Relaxed surfaces of GaN (F-43m)

Miller indices refer to the conventional cell with roughly a = 4.5 Å. A slab's termination, or an adsorbate's site, needn't be the most stable one. Unless it was free, the lattice is the bulk crystal's, which may come from another functional.

A (110) slab (5 Ga and 5 N atoms), relaxed in r2SCAN:
10
Lattice="3.1803 0 0 0 4.4977 0 0 0 20.3007" pbc="T T F"
N 1.59 1.072 6.947
Ga 0 0.175 7.17
Ga 1.59 2.214 8.517
N 0 3.318 8.547
N 1.59 1.094 10.15
Ga 0 4.463 10.15
Ga 1.59 2.214 11.783
N 0 3.318 11.753
Ga 0 0.175 13.13
N 1.59 1.072 13.353

A (110) slab with H added as an adsorbate (10 Ga, 1 H and 10 N atoms, net moment 0.8 μB), relaxed in r2SCAN with the first 12 atoms held:
21
Lattice="3.1803 4.4977 0 -3.1803 4.4977 0 0 0 20.3007" pbc="T T F"
N -1.59 5.569 5.697
N 1.59 5.569 5.697
Ga 0 0.175 5.92
Ga 0 4.673 5.92
N 0 3.318 7.297
Ga -1.59 6.711 7.267
Ga 1.59 6.711 7.267
N 0 7.816 7.297
Ga 0 4.463 8.9
N -1.59 5.592 8.9
N 1.59 5.592 8.9
Ga 0 8.961 8.9
N -0.009 3.322 10.512
Ga -1.586 6.735 10.462
Ga 1.588 6.693 10.54
N 0.007 7.825 10.489
Ga 0.073 4.648 11.873
N -1.602 5.52 12.052
N 1.613 5.59 12.118
Ga 3.103 4.408 12.161
H -1.55 6.127 12.872

A (110) slab (10 Ga and 10 N atoms), relaxed in r2SCAN with the first 12 atoms held:
20
Lattice="3.1803 4.4977 0 -3.1803 4.4977 0 0 0 20.3007" pbc="T T F"
N -1.59 5.569 5.697
N 1.59 5.569 5.697
Ga 0 0.175 5.92
Ga 0 4.673 5.92
N 0 3.318 7.297
Ga -1.59 6.711 7.267
Ga 1.59 6.711 7.267
N 0 7.816 7.297
Ga 0 4.463 8.9
N -1.59 5.592 8.9
N 1.59 5.592 8.9
Ga 0 8.961 8.9
N -0.003 3.32 10.504
Ga -1.594 6.712 10.534
Ga 1.588 6.712 10.533
N -0.003 7.816 10.504
Ga -0.005 0.174 11.879
Ga -0.005 4.675 11.881
N -1.596 5.571 12.104
N 1.586 5.571 12.105

A (110) slab (10 Ga and 10 N atoms), relaxed in HSE06+D4 with the first 12 atoms held:
20
Lattice="3.1803 4.4977 0 -3.1803 4.4977 0 0 0 20.3007" pbc="T T F"
N -1.59 5.569 5.697
N 1.59 5.569 5.697
Ga 0 0.175 5.92
Ga 0 4.673 5.92
N 0 3.318 7.297
Ga -1.59 6.711 7.267
Ga 1.59 6.711 7.267
N 0 7.816 7.297
Ga 0 4.463 8.9
N -1.59 5.592 8.9
N 1.59 5.592 8.9
Ga 0 8.961 8.9
N 0 3.317 10.485
Ga -1.59 6.718 10.511
Ga 1.59 6.718 10.511
N 0 7.814 10.485
Ga 0 0.177 11.845
Ga 0 4.675 11.845
N -1.59 5.562 12.063
N 1.59 5.562 12.063

A (110) slab with H added as an adsorbate (10 Ga, 1 H and 10 N atoms, net moment 1 μB), relaxed in HSE06+D4 with the first 12 atoms held:
21
Lattice="3.1803 4.4977 0 -3.1803 4.4977 0 0 0 20.3007" pbc="T T F"
N -1.59 5.569 5.697
N 1.59 5.569 5.697
Ga 0 0.175 5.92
Ga 0 4.673 5.92
N 0 3.318 7.297
Ga -1.59 6.711 7.267
Ga 1.59 6.711 7.267
N 0 7.816 7.297
Ga 0 4.463 8.9
N -1.59 5.592 8.9
N 1.59 5.592 8.9
Ga 0 8.961 8.9
Ga -1.587 6.743 10.443
N -0.009 3.322 10.488
Ga 1.589 6.702 10.517
N 0.007 7.822 10.463
Ga 0.068 4.664 11.823
N -1.604 5.523 12.011
Ga 3.1 4.401 12.143
N 1.613 5.581 12.063
H -1.544 6.123 12.833
